Relaxed structures: F-43m BP(100) on I-43d Bi4Si3O12(100)

10 cells of BP(100) on 1 of Bi4Si3O12(100), with [012] along [001]; the film is strained by +1.1% and +1.1% in the plane and −0.6% along its normal. The learned potential PET-MAD placed the film on the substrate, for up to three pairs of terminations. DFT then relaxed up to 6 Å on each side of the interface, with the rest of the substrate held and the rest of the film rigid, and the same atoms of each slab alone.

The interface (100 B, 32 Bi, 96 O, 100 P and 24 Si atoms), relaxed in r2SCAN+rVV10:
352
Lattice="10.2388 0 0 0 10.2388 0 0 0 57.6" pbc="T T F"
O 3.492 2.33 6.737
O 5.059 0.026 6.778
Si 4.612 1.431 7.439
O 4.052 5.006 7.885
O 1.182 4.825 8.002
Bi 3.845 8.925 8.005
O 5.817 2.278 8.193
Bi 1.823 2.095 8.251
O 9.797 1.547 8.637
O 5.632 8.186 8.645
O 3.739 0.775 8.747
Si 2.65 5.071 8.682
O 8.189 3.725 8.998
Bi 5.773 4.239 8.994
O 7.503 6.41 9.323
Bi 9.572 5.408 9.375
O 2.712 3.661 9.637
O 2.654 6.431 9.552
Si 9.009 2.445 9.674
Si 6.514 7.585 9.85
O 3.141 9.016 10.261
O 1.729 1.225 10.434
O 7.296 8.872 10.54
Bi 5.981 0.85 10.685
O 8.119 1.488 10.667
O 10.002 3.43 10.655
Bi 9.396 9.433 10.744
O 5.53 6.952 11.017
Si 2.539 0.011 11.145
O 5.628 3.016 11.121
O 9.674 7.285 11.18
Bi 3.343 6.974 11.48
Bi 1.866 3.362 11.65
O 1.183 5.471 11.782
O 3.84 4.78 11.911
O 3.794 0.629 12.014
O 1.363 9.544 12.067
Si 5.085 3.884 12.414
Si 0.015 6.396 12.417
O 6.462 0.614 12.796
O 8.897 9.624 12.796
O 6.337 4.734 13.025
O 9.021 5.505 13.025
Bi 8.508 3.389 13.24
Bi 6.85 6.85 13.24
O 4.505 2.945 13.628
O 0.614 7.294 13.628
Si 7.679 0 13.69
O 0.386 3.174 13.753
O 4.734 7.065 13.753
Bi 4.29 0.829 14.141
Bi 0.829 9.409 14.141
O 2.174 1.342 14.356
O 2.945 8.897 14.356
O 8.293 1.218 14.585
O 7.065 9.021 14.585
Si 1.28 2.56 14.97
Si 3.84 7.679 14.97
O 8.293 3.902 15.356
O 7.065 6.337 15.356
O 2.174 3.777 15.584
O 2.945 6.462 15.584
Bi 4.29 4.29 15.8
Bi 0.829 5.949 15.8
O 0.386 1.945 16.188
O 4.734 8.293 16.188
O 4.505 2.174 16.312
Si 7.679 5.119 16.25
O 0.614 8.065 16.312
Bi 8.508 1.73 16.7
Bi 6.85 8.508 16.7
O 6.337 0.386 16.916
O 9.021 9.853 16.916
O 6.462 4.505 17.144
O 8.897 5.734 17.144
Si 5.119 1.28 17.53
Si 0 8.959 17.53
O 3.777 4.505 17.915
O 1.342 5.734 17.915
O 3.902 0.386 18.144
O 1.218 9.853 18.144
Bi 1.73 1.73 18.359
Bi 3.389 8.508 18.359
O 5.734 2.174 18.747
O 9.624 8.065 18.747
Si 2.56 5.119 18.81
O 9.853 1.945 18.872
O 5.505 8.293 18.872
Bi 5.949 4.29 19.26
Bi 9.409 5.949 19.26
O 8.065 3.777 19.475
O 7.294 6.462 19.475
O 1.945 3.902 19.704
O 3.174 6.337 19.704
Si 8.959 2.56 20.09
Si 6.399 7.679 20.09
O 1.945 1.218 20.475
O 3.174 9.021 20.475
O 8.065 1.342 20.704
O 7.294 8.897 20.704
Bi 5.949 0.829 20.919
Bi 9.409 9.409 20.919
O 9.853 3.174 21.307
O 5.505 7.065 21.307
Si 2.56 0 21.369
O 5.734 2.945 21.432
O 9.624 7.294 21.432
Bi 1.73 3.389 21.82
Bi 3.389 6.85 21.82
O 3.902 4.734 22.035
O 1.218 5.505 22.035
O 1.327 9.634 22.233
O 3.749 0.636 22.289
Si 5.117 3.838 22.669
Si 0.023 6.417 22.663
O 6.331 0.359 23.006
O 8.903 9.782 23.026
O 6.379 4.756 23.173
O 9.016 5.517 23.239
Bi 6.794 6.845 23.296
Bi 8.601 3.436 23.408
O 0.635 7.334 23.822
O 4.566 2.933 23.869
O 4.785 7.181 23.925
Si 7.613 10.19 23.91
O 0.429 3.278 24.03
Bi 4.218 0.908 24.357
Bi 0.858 9.358 24.376
O 2.972 8.932 24.503
O 2.156 1.424 24.624
O 7.218 8.89 24.819
O 7.907 1.249 24.85
Si 3.897 7.766 25.183
Si 1.231 2.587 25.3
O 8.253 3.86 25.631
O 7.023 6.308 25.658
O 3.156 6.544 25.881
O 0.157 1.786 26.235
O 2.046 3.667 26.175
O 4.833 8.583 26.254
Si 7.794 5.141 26.44
Bi 1.266 5.848 26.52
O 0.627 8.132 26.505
Bi 8.462 1.709 26.833
Bi 6.786 8.233 26.777
O 8.762 9.74 27.029
O 9.004 5.835 27.444
Si 10.09 8.979 27.577
Bi 3.883 3.966 27.801
O 7.156 4.71 27.937
O 0.808 10.178 28.207
B 8.297 5.282 28.497
B 2.204 5.6 28.806
O 9.628 8.103 28.933
B 0.5 0.27 29.463
B 3.907 2.202 29.46
P 2.616 7.271 30.043
B 6.313 8.31 30.043
P 3.694 0.422 30.087
P 6.881 9.993 30.113
P 5.761 6.608 30.179
P 0.764 1.909 30.336
P 7.972 2.87 30.305
P 4.803 3.59 30.332
P 1.68 4.569 30.31
P 9.952 8.901 30.323
P 8.65 5.062 30.379
B 5.207 0.024 31.334
B 4.145 7.084 31.306
B 1.187 8.058 31.28
B 2.235 1.032 31.365
B 6.337 3.079 31.438
B 3.206 4.053 31.435
B 0.127 5.043 31.385
B 7.278 6.062 31.4
B 8.34 9.219 31.364
B 9.393 2.105 31.456
P 4.701 8.668 32.433
P 1.704 9.676 32.44
P 8.853 0.523 32.509
P 5.793 1.51 32.503
P 3.72 5.593 32.526
P 0.606 6.615 32.48
P 7.84 7.635 32.474
P 2.732 2.522 32.554
P 9.89 3.563 32.616
P 6.756 4.587 32.593
B 7.31 0.998 33.64
B 2.165 6.118 33.619
B 9.351 7.151 33.642
B 6.263 8.154 33.578
B 3.213 9.187 33.613
B 0.158 10.202 33.603
B 4.263 2.023 33.657
B 1.195 3.042 33.686
B 8.329 4.092 33.685
B 5.233 5.102 33.688
P 6.789 9.691 34.745
P 3.725 0.482 34.762
P 0.657 1.499 34.768
P 7.817 2.534 34.779
P 4.746 3.557 34.789
P 1.682 4.589 34.779
P 8.841 5.623 34.784
P 5.766 6.644 34.767
P 2.69 7.655 34.753
P 9.87 8.685 34.76
B 2.185 1 35.898
B 9.352 2.024 35.898
B 6.281 3.048 35.898
B 3.209 4.072 35.898
B 0.137 5.096 35.898
B 7.305 6.119 35.898
B 4.233 7.143 35.898
B 1.161 8.167 35.898
B 8.329 9.191 35.898
B 5.257 10.215 35.898
P 8.84 0.488 37.023
P 5.769 1.512 37.023
P 2.697 2.536 37.023
P 9.864 3.56 37.023
P 6.793 4.584 37.023
P 3.721 5.607 37.023
P 0.649 6.631 37.023
P 7.816 7.655 37.023
P 4.745 8.679 37.023
P 1.673 9.703 37.023
B 7.305 1 38.148
B 4.233 2.024 38.148
B 1.161 3.048 38.148
B 8.329 4.072 38.148
B 5.257 5.096 38.148
B 2.185 6.119 38.148
B 9.352 7.143 38.148
B 6.281 8.167 38.148
B 3.209 9.191 38.148
B 0.137 10.215 38.148
P 3.721 0.488 39.273
P 0.649 1.512 39.273
P 7.816 2.536 39.273
P 4.745 3.56 39.273
P 1.673 4.584 39.273
P 8.84 5.607 39.273
P 5.769 6.631 39.273
P 2.697 7.655 39.273
P 9.864 8.679 39.273
P 6.793 9.703 39.273
B 2.185 1 40.398
B 9.352 2.024 40.398
B 6.281 3.048 40.398
B 3.209 4.072 40.398
B 0.137 5.096 40.398
B 7.305 6.119 40.398
B 4.233 7.143 40.398
B 1.161 8.167 40.398
B 8.329 9.191 40.398
B 5.257 10.215 40.398
P 8.84 0.488 41.523
P 5.769 1.512 41.523
P 2.697 2.536 41.523
P 9.864 3.56 41.523
P 6.793 4.584 41.523
P 3.721 5.607 41.523
P 0.649 6.631 41.523
P 7.816 7.655 41.523
P 4.745 8.679 41.523
P 1.673 9.703 41.523
B 7.305 1 42.648
B 4.233 2.024 42.648
B 1.161 3.048 42.648
B 8.329 4.072 42.648
B 5.257 5.096 42.648
B 2.185 6.119 42.648
B 9.352 7.143 42.648
B 6.281 8.167 42.648
B 3.209 9.191 42.648
B 0.137 10.215 42.648
P 3.721 0.488 43.773
P 0.649 1.512 43.773
P 7.816 2.536 43.773
P 4.745 3.56 43.773
P 1.673 4.584 43.773
P 8.84 5.607 43.773
P 5.769 6.631 43.773
P 2.697 7.655 43.773
P 9.864 8.679 43.773
P 6.793 9.703 43.773
B 2.185 1 44.898
B 9.352 2.024 44.898
B 6.281 3.048 44.898
B 3.209 4.072 44.898
B 0.137 5.096 44.898
B 7.305 6.119 44.898
B 4.233 7.143 44.898
B 1.161 8.167 44.898
B 8.329 9.191 44.898
B 5.257 10.215 44.898
P 8.84 0.488 46.023
P 5.769 1.512 46.023
P 2.697 2.536 46.023
P 9.864 3.56 46.023
P 6.793 4.584 46.023
P 3.721 5.607 46.023
P 0.649 6.631 46.023
P 7.816 7.655 46.023
P 4.745 8.679 46.023
P 1.673 9.703 46.023
B 7.303 1 47.147
B 4.232 2.024 47.143
B 1.16 3.048 47.147
B 8.328 4.072 47.143
B 5.255 5.096 47.147
B 2.185 6.12 47.143
B 9.351 7.144 47.147
B 6.28 8.167 47.143
B 3.208 9.191 47.147
B 0.137 10.215 47.143
P 3.721 0.494 48.263
P 0.646 1.508 48.265
P 7.817 2.542 48.263
P 4.741 3.555 48.265
P 1.673 4.59 48.263
P 8.837 5.603 48.265
P 5.769 6.638 48.263
P 2.694 7.651 48.265
P 9.864 8.685 48.263
P 6.789 9.699 48.265
B 2.184 1 49.402
B 9.35 2.026 49.402
B 6.279 3.047 49.402
B 3.207 4.073 49.402
B 0.136 5.095 49.402
B 7.302 6.121 49.402
B 4.231 7.143 49.402
B 1.159 8.169 49.402
B 8.327 9.191 49.402
B 5.254 10.217 49.402
P 8.968 0.445 50.59
P 5.649 1.551 50.595
P 2.825 2.493 50.59
P 9.745 3.599 50.595
P 6.92 4.54 50.59
P 3.602 5.647 50.595
P 0.777 6.588 50.59
P 7.697 7.694 50.595
P 4.872 8.636 50.59
P 1.554 9.742 50.595
B 7.308 0.995 50.863
B 1.164 3.043 50.863
B 5.26 5.091 50.863
B 9.355 7.139 50.863
B 3.212 9.186 50.863

The strained slab of F-43m BP(100) alone (100 B and 100 P atoms), relaxed in r2SCAN+rVV10:
200
Lattice="10.2388 0 0 0 10.2388 0 0 0 34.56" pbc="T T F"
B 4.171 2.029 6.858
B 8.266 4.076 6.858
B 2.123 6.123 6.858
B 6.219 8.172 6.858
B 0.076 10.22 6.857
P 3.614 0.361 7.036
P 0.633 1.649 7.036
P 7.71 2.409 7.036
P 4.728 3.696 7.036
P 1.566 4.456 7.036
P 8.823 5.744 7.036
P 5.662 6.505 7.036
P 2.68 7.791 7.036
P 9.758 8.553 7.035
P 6.775 9.84 7.036
B 2.124 1.007 8.271
B 9.291 2.03 8.27
B 6.22 3.054 8.271
B 3.148 4.079 8.271
B 0.076 5.104 8.271
B 7.244 6.127 8.271
B 4.172 7.15 8.271
B 1.1 8.174 8.27
B 8.267 9.198 8.27
B 5.195 10.221 8.27
P 8.773 0.496 9.393
P 5.715 1.516 9.394
P 2.629 2.545 9.394
P 9.811 3.565 9.393
P 6.726 4.593 9.393
P 3.667 5.613 9.394
P 0.581 6.641 9.395
P 7.763 7.661 9.394
P 4.677 8.688 9.394
P 1.619 9.707 9.393
B 7.245 1.007 10.526
B 4.172 2.031 10.519
B 1.1 3.054 10.527
B 8.268 4.079 10.518
B 5.197 5.102 10.526
B 2.124 6.127 10.518
B 9.291 7.15 10.527
B 6.22 8.174 10.519
B 3.148 9.198 10.527
B 0.077 10.222 10.518
P 3.66 0.496 11.65
P 0.588 1.518 11.65
P 7.756 2.544 11.649
P 4.683 3.566 11.65
P 1.612 4.591 11.649
P 8.779 5.614 11.65
P 5.708 6.638 11.649
P 2.636 7.662 11.649
P 9.803 8.687 11.649
P 6.731 9.709 11.649
B 2.124 1.007 12.778
B 9.291 2.031 12.778
B 6.219 3.055 12.778
B 3.148 4.079 12.778
B 0.076 5.102 12.778
B 7.243 6.126 12.778
B 4.172 7.15 12.778
B 1.1 8.174 12.778
B 8.267 9.198 12.778
B 5.195 10.222 12.778
P 8.779 0.495 13.903
P 5.707 1.519 13.903
P 2.636 2.543 13.903
P 9.803 3.567 13.903
P 6.731 4.59 13.903
P 3.66 5.614 13.903
P 0.588 6.638 13.903
P 7.755 7.662 13.903
P 4.684 8.686 13.903
P 1.612 9.71 13.903
B 7.243 1.007 15.028
B 4.172 2.031 15.028
B 1.1 3.055 15.028
B 8.267 4.079 15.028
B 5.195 5.102 15.028
B 2.124 6.126 15.028
B 9.291 7.15 15.028
B 6.219 8.174 15.028
B 3.148 9.198 15.028
B 0.076 10.222 15.028
P 3.66 0.495 16.153
P 0.588 1.519 16.153
P 7.755 2.543 16.153
P 4.684 3.567 16.153
P 1.612 4.59 16.153
P 8.779 5.614 16.153
P 5.707 6.638 16.153
P 2.636 7.662 16.153
P 9.803 8.686 16.153
P 6.731 9.71 16.153
B 2.124 1.007 17.278
B 9.291 2.031 17.278
B 6.219 3.055 17.278
B 3.148 4.079 17.278
B 0.076 5.102 17.278
B 7.243 6.126 17.278
B 4.172 7.15 17.278
B 1.1 8.174 17.278
B 8.267 9.198 17.278
B 5.195 10.222 17.278
P 8.779 0.495 18.403
P 5.707 1.519 18.403
P 2.636 2.543 18.403
P 9.803 3.567 18.403
P 6.731 4.59 18.403
P 3.66 5.614 18.403
P 0.588 6.638 18.403
P 7.755 7.662 18.403
P 4.684 8.686 18.403
P 1.612 9.71 18.403
B 7.243 1.007 19.528
B 4.172 2.031 19.528
B 1.1 3.055 19.528
B 8.267 4.079 19.528
B 5.195 5.102 19.528
B 2.124 6.126 19.528
B 9.291 7.15 19.528
B 6.219 8.174 19.528
B 3.148 9.198 19.528
B 0.076 10.222 19.528
P 3.66 0.495 20.653
P 0.588 1.519 20.653
P 7.755 2.543 20.653
P 4.684 3.567 20.653
P 1.612 4.59 20.653
P 8.779 5.614 20.653
P 5.707 6.638 20.653
P 2.636 7.662 20.653
P 9.803 8.686 20.653
P 6.731 9.71 20.653
B 2.124 1.007 21.778
B 9.291 2.031 21.778
B 6.219 3.055 21.778
B 3.148 4.079 21.778
B 0.076 5.102 21.778
B 7.243 6.126 21.778
B 4.172 7.15 21.778
B 1.1 8.174 21.778
B 8.267 9.198 21.778
B 5.195 10.222 21.778
P 8.779 0.495 22.903
P 5.707 1.519 22.903
P 2.636 2.543 22.903
P 9.803 3.567 22.903
P 6.731 4.59 22.903
P 3.66 5.614 22.903
P 0.588 6.638 22.903
P 7.755 7.662 22.903
P 4.684 8.686 22.903
P 1.612 9.71 22.903
B 7.242 1.007 24.027
B 4.171 2.031 24.024
B 1.099 3.055 24.027
B 8.267 4.079 24.024
B 5.194 5.103 24.027
B 2.123 6.127 24.024
B 9.29 7.15 24.027
B 6.219 8.174 24.024
B 3.147 9.198 24.027
B 0.076 10.222 24.024
P 3.66 0.501 25.144
P 0.585 1.514 25.145
P 7.755 2.549 25.144
P 4.68 3.562 25.145
P 1.612 4.597 25.144
P 8.776 5.61 25.145
P 5.708 6.644 25.144
P 2.632 7.658 25.145
P 9.803 8.692 25.144
P 6.728 9.706 25.145
B 2.122 1.006 26.282
B 9.288 2.033 26.282
B 6.218 3.054 26.282
B 3.145 4.08 26.282
B 0.075 5.102 26.282
B 7.241 6.128 26.282
B 4.17 7.15 26.282
B 1.097 8.176 26.282
B 8.266 9.197 26.282
B 5.193 10.223 26.282
P 8.906 0.452 27.471
P 5.588 1.558 27.475
P 2.763 2.5 27.471
P 9.684 3.606 27.475
P 6.859 4.547 27.471
P 3.541 5.654 27.475
P 0.716 6.595 27.471
P 7.636 7.701 27.475
P 4.811 8.643 27.471
P 1.493 9.749 27.475
B 7.246 1.002 27.743
B 1.103 3.05 27.743
B 5.199 5.098 27.743
B 9.294 7.146 27.743
B 3.151 9.193 27.743

The interface (100 B, 32 Bi, 96 O, 100 P and 24 Si atoms), relaxed in r2SCAN+rVV10:
352
Lattice="10.2388 0 0 0 10.2388 0 0 0 60.48" pbc="T T F"
O 5.059 0.026 7.796
O 3.492 2.33 7.756
Si 4.612 1.431 8.457
O 4.052 5.006 8.903
O 1.182 4.825 9.021
Bi 3.845 8.925 9.024
O 5.817 2.278 9.212
Bi 1.823 2.095 9.27
O 9.797 1.547 9.656
Si 2.65 5.071 9.7
O 5.632 8.186 9.663
O 3.739 0.775 9.765
O 8.189 3.725 10.017
Bi 5.773 4.239 10.012
O 7.503 6.41 10.342
Bi 9.572 5.408 10.394
O 2.654 6.431 10.57
Si 9.009 2.445 10.692
O 2.712 3.661 10.655
Si 6.514 7.585 10.868
O 3.141 9.016 11.28
O 1.729 1.225 11.453
O 7.296 8.872 11.559
Bi 5.981 0.85 11.703
O 8.119 1.488 11.685
O 10.002 3.43 11.673
Bi 9.396 9.433 11.762
O 5.53 6.952 12.036
O 5.628 3.016 12.139
Si 2.539 0.011 12.163
O 9.674 7.285 12.198
Bi 3.343 6.974 12.498
Bi 1.866 3.362 12.668
O 1.183 5.471 12.801
O 3.84 4.78 12.93
O 3.794 0.629 13.032
O 1.363 9.544 13.086
Si 5.085 3.884 13.433
Si 0.015 6.396 13.435
O 6.462 0.614 13.814
O 8.897 9.624 13.814
O 6.337 4.734 14.043
O 9.021 5.505 14.043
Bi 8.508 3.389 14.258
Bi 6.85 6.85 14.258
O 4.505 2.945 14.646
O 0.614 7.294 14.646
Si 7.679 0 14.709
O 0.386 3.174 14.771
O 4.734 7.065 14.771
Bi 4.29 0.829 15.159
Bi 0.829 9.409 15.159
O 2.174 1.342 15.374
O 2.945 8.897 15.374
O 8.293 1.218 15.603
O 7.065 9.021 15.603
Si 1.28 2.56 15.989
Si 3.84 7.679 15.989
O 8.293 3.902 16.374
O 7.065 6.337 16.374
O 2.174 3.777 16.603
O 2.945 6.462 16.603
Bi 4.29 4.29 16.818
Bi 0.829 5.949 16.818
O 0.386 1.945 17.206
O 4.734 8.293 17.206
O 4.505 2.174 17.331
Si 7.679 5.119 17.268
O 0.614 8.065 17.331
Bi 8.508 1.73 17.719
Bi 6.85 8.508 17.719
O 6.337 0.386 17.934
O 9.021 9.853 17.934
O 6.462 4.505 18.163
O 8.897 5.734 18.163
Si 5.119 1.28 18.548
Si 0 8.959 18.548
O 3.777 4.505 18.934
O 1.342 5.734 18.934
O 3.902 0.386 19.163
O 1.218 9.853 19.163
Bi 1.73 1.73 19.378
Bi 3.389 8.508 19.378
O 5.734 2.174 19.766
Si 2.56 5.119 19.828
O 9.624 8.065 19.766
O 9.853 1.945 19.891
O 5.505 8.293 19.891
Bi 5.949 4.29 20.279
Bi 9.409 5.949 20.279
O 8.065 3.777 20.494
O 7.294 6.462 20.494
O 1.945 3.902 20.723
O 3.174 6.337 20.723
Si 8.959 2.56 21.108
Si 6.399 7.679 21.108
O 1.945 1.218 21.493
O 3.174 9.021 21.493
O 8.065 1.342 21.722
O 7.294 8.897 21.722
Bi 5.949 0.829 21.937
Bi 9.409 9.409 21.937
O 9.853 3.174 22.326
O 5.505 7.065 22.326
Si 2.56 0 22.388
O 5.734 2.945 22.45
O 9.624 7.294 22.45
Bi 1.73 3.389 22.838
Bi 3.389 6.85 22.838
O 3.902 4.734 23.053
O 1.218 5.505 23.053
O 3.746 0.625 23.309
O 1.324 9.641 23.287
Si 10.199 6.343 23.621
Si 5.116 3.839 23.694
O 6.368 0.522 24.017
O 8.982 5.388 24.08
O 8.856 9.623 24.075
O 6.365 4.728 24.264
Bi 6.915 6.837 24.387
Bi 8.482 3.331 24.533
O 4.508 2.93 24.883
O 0.497 7.218 24.897
Si 7.573 10.153 24.942
O 4.827 7.077 24.96
O 0.371 3.31 25.149
Bi 4.241 0.892 25.364
Bi 0.871 9.438 25.407
O 2.976 8.897 25.468
O 2.1 1.363 25.65
O 8.058 1.175 25.846
O 6.895 8.975 25.82
Si 3.821 7.644 26.116
O 7.903 6.338 26.344
Si 1.2 2.555 26.374
O 2.829 6.394 26.42
O 8.007 3.691 26.703
Bi 0.836 5.88 26.711
O 2.044 3.686 27.151
O 0.162 1.754 27.329
Si 7.705 5.125 27.399
O 4.621 8.183 27.411
O 0.621 7.808 27.598
Bi 6.685 7.998 27.835
O 8.93 9.581 27.84
Bi 8.417 1.545 27.921
Bi 4.16 4.475 28.073
O 6.317 5.358 28.179
O 8.976 5.378 28.511
Si 10.084 8.768 28.619
O 1.018 9.805 29.109
P 4.772 2.401 29.624
P 3.113 6.702 29.646
P 8.928 4.364 29.828
P 1.147 0.934 29.936
O 9.496 8.025 29.944
P 6.995 9.556 30.04
B 8.522 8.441 30.883
B 0.015 4.463 31.189
B 2.087 7.128 31.224
B 10.044 1.132 31.283
B 5.804 2.526 31.271
B 4.09 3.068 31.323
B 7.955 5.158 31.262
B 3.97 6.548 31.307
B 5.693 9.454 31.348
B 2.148 0.407 31.438
P 8.068 6.902 32.113
P 10.121 2.817 32.233
P 6.975 3.811 32.22
P 4.024 4.816 32.209
P 0.928 5.862 32.151
P 2.018 8.89 32.202
P 9.089 9.942 32.155
P 5.876 0.848 32.286
P 4.937 7.941 32.262
P 3.007 1.818 32.363
B 7.544 0.271 33.312
B 2.439 5.304 33.333
B 9.621 6.426 33.296
B 6.537 7.382 33.317
B 0.405 9.435 33.321
B 1.423 2.348 33.417
B 8.537 3.252 33.355
B 5.525 4.406 33.412
B 3.48 8.481 33.442
B 4.45 1.248 33.528
P 9.086 4.854 34.444
P 7.045 8.949 34.447
P 0.905 0.753 34.481
P 8.057 1.758 34.504
P 4.996 2.836 34.534
P 1.921 3.844 34.539
P 6.034 5.902 34.519
P 2.944 6.884 34.482
P 10.119 7.925 34.482
P 3.963 9.967 34.593
B 9.604 1.256 35.625
B 6.528 2.294 35.64
B 0.369 4.352 35.626
B 7.569 5.372 35.623
B 4.482 6.395 35.629
B 1.414 7.407 35.619
B 8.576 8.442 35.609
B 5.522 9.449 35.642
B 2.418 0.247 35.656
B 3.463 3.329 35.651
P 6.018 0.759 36.759
P 2.946 1.783 36.759
P 10.114 2.806 36.759
P 7.042 3.83 36.759
P 3.97 4.854 36.759
P 0.899 5.878 36.759
P 8.066 6.902 36.759
P 4.994 7.926 36.759
P 1.923 8.95 36.759
P 9.09 9.974 36.759
B 7.554 0.247 37.884
B 4.482 1.271 37.884
B 1.411 2.295 37.884
B 8.578 3.318 37.884
B 5.506 4.342 37.884
B 2.434 5.366 37.884
B 9.602 6.39 37.884
B 6.53 7.414 37.884
B 3.458 8.438 37.884
B 0.387 9.462 37.884
P 0.899 0.759 39.009
P 8.066 1.783 39.009
P 4.994 2.806 39.009
P 1.923 3.83 39.009
P 9.09 4.854 39.009
P 6.018 5.878 39.009
P 2.946 6.902 39.009
P 10.114 7.926 39.009
P 7.042 8.95 39.009
P 3.97 9.974 39.009
B 2.434 0.247 40.134
B 9.602 1.271 40.134
B 6.53 2.295 40.134
B 3.458 3.318 40.134
B 0.387 4.342 40.134
B 7.554 5.366 40.134
B 4.482 6.39 40.134
B 1.411 7.414 40.134
B 8.578 8.438 40.134
B 5.506 9.462 40.134
P 6.018 0.759 41.259
P 2.946 1.783 41.259
P 10.114 2.806 41.259
P 7.042 3.83 41.259
P 3.97 4.854 41.259
P 0.899 5.878 41.259
P 8.066 6.902 41.259
P 4.994 7.926 41.259
P 1.923 8.95 41.259
P 9.09 9.974 41.259
B 7.554 0.247 42.384
B 4.482 1.271 42.384
B 1.411 2.295 42.384
B 8.578 3.318 42.384
B 5.506 4.342 42.384
B 2.434 5.366 42.384
B 9.602 6.39 42.384
B 6.53 7.414 42.384
B 3.458 8.438 42.384
B 0.387 9.462 42.384
P 0.899 0.759 43.509
P 8.066 1.783 43.509
P 4.994 2.806 43.509
P 1.923 3.83 43.509
P 9.09 4.854 43.509
P 6.018 5.878 43.509
P 2.946 6.902 43.509
P 10.114 7.926 43.509
P 7.042 8.95 43.509
P 3.97 9.974 43.509
B 2.434 0.247 44.634
B 9.602 1.271 44.634
B 6.53 2.295 44.634
B 3.458 3.318 44.634
B 0.387 4.342 44.634
B 7.554 5.366 44.634
B 4.482 6.39 44.634
B 1.411 7.414 44.634
B 8.578 8.438 44.634
B 5.506 9.462 44.634
P 6.018 0.759 45.759
P 2.946 1.783 45.759
P 10.114 2.806 45.759
P 7.042 3.83 45.759
P 3.97 4.854 45.759
P 0.899 5.878 45.759
P 8.066 6.902 45.759
P 4.994 7.926 45.759
P 1.923 8.95 45.759
P 9.09 9.974 45.759
B 7.554 0.247 46.884
B 4.482 1.271 46.884
B 1.411 2.295 46.884
B 8.578 3.318 46.884
B 5.506 4.342 46.884
B 2.434 5.366 46.884
B 9.602 6.39 46.884
B 6.53 7.414 46.884
B 3.458 8.438 46.884
B 0.387 9.462 46.884
P 0.898 0.76 47.99
P 8.066 1.783 48.025
P 4.994 2.808 47.99
P 1.922 3.831 48.025
P 9.089 4.855 47.99
P 6.018 5.878 48.025
P 2.946 6.903 47.99
P 10.113 7.926 48.025
P 7.042 8.951 47.99
P 3.97 9.974 48.025
B 2.394 0.26 49.132
B 9.641 1.26 49.131
B 6.49 2.308 49.132
B 3.498 3.307 49.131
B 0.347 4.356 49.132
B 7.593 5.355 49.131
B 4.442 6.403 49.132
B 1.45 7.403 49.131
B 8.538 8.451 49.132
B 5.545 9.451 49.131
P 6.016 0.761 50.279
P 2.945 1.784 50.277
P 10.111 2.809 50.279
P 7.04 3.832 50.277
P 3.968 4.857 50.279
P 0.897 5.88 50.277
P 8.063 6.904 50.279
P 4.993 7.927 50.277
P 1.92 8.952 50.279
P 9.088 9.975 50.277
B 7.699 0.692 51.248
B 4.331 0.829 51.246
B 1.556 2.74 51.248
B 8.426 2.877 51.246
B 5.652 4.787 51.248
B 2.283 4.924 51.246
B 9.747 6.835 51.248
B 6.379 6.972 51.246
B 3.604 8.883 51.248
B 0.235 9.02 51.246
P 8.078 1.779 52.702
P 1.935 3.826 52.702
P 6.03 5.874 52.702
P 10.126 7.922 52.702
P 3.983 9.97 52.702
